Relaxed surfaces of Ac3GeS2 (Pmma)

Miller indices refer to the conventional cell with roughly a = 6.3 Å, b = 6.3 Å, c = 18.8 Å. A slab's termination, or an adsorbate's site, needn't be the most stable one. Unless it was free, the lattice is the bulk crystal's, which may come from another functional.

A (001) slab with O added as an adsorbate (12 Ac, 4 Ge, 1 O and 8 S atoms), relaxed in RPBE with the first 16 atoms held:
25
Lattice="6.2988 0 0 0 6.2996 0 0 0 31.8073" pbc="T T F"
S 1.575 0 6.617
S 4.724 3.15 6.671
Ac 1.575 3.15 6.812
Ac 4.724 0 6.932
S 4.724 0 9.848
Ge 1.575 3.15 9.807
Ac 1.575 0 9.88
Ac 4.724 3.15 9.912
Ge 1.575 0 13.043
S 4.724 3.15 13.038
Ac 4.724 0 13.05
Ac 1.575 3.15 13.082
Ac 4.724 3.15 16.225
Ac 1.575 0 16.257
Ge 4.724 0 16.264
S 1.575 3.15 16.269
Ge 4.649 3.098 19.485
Ac 1.543 3.208 19.463
Ac 4.756 6.286 19.49
S 1.609 0.063 19.556
S 1.379 3.429 22.378
S 4.995 6.112 22.468
Ac 1.83 0.28 22.819
Ac 4.51 2.961 22.854
O 3.114 1.606 24.05

A (001) slab (12 Ac, 4 Ge and 8 S atoms), relaxed in RPBE with the first 16 atoms held:
24
Lattice="6.2988 0 0 0 6.2996 0 0 0 31.8073" pbc="T T F"
S 1.575 0 6.617
S 4.724 3.15 6.671
Ac 1.575 3.15 6.812
Ac 4.724 0 6.932
S 4.724 0 9.848
Ge 1.575 3.15 9.807
Ac 1.575 0 9.88
Ac 4.724 3.15 9.912
Ge 1.575 0 13.043
S 4.724 3.15 13.038
Ac 4.724 0 13.05
Ac 1.575 3.15 13.082
Ac 4.724 3.15 16.225
Ac 1.575 0 16.257
Ge 4.724 0 16.264
S 1.575 3.15 16.269
Ac 4.725 0.004 19.43
Ac 1.575 3.153 19.392
S 1.575 0.003 19.482
Ge 4.725 3.153 19.501
Ac 1.576 0.007 22.396
Ac 4.726 3.156 22.499
S 1.576 3.157 22.634
S 4.726 0.006 22.69
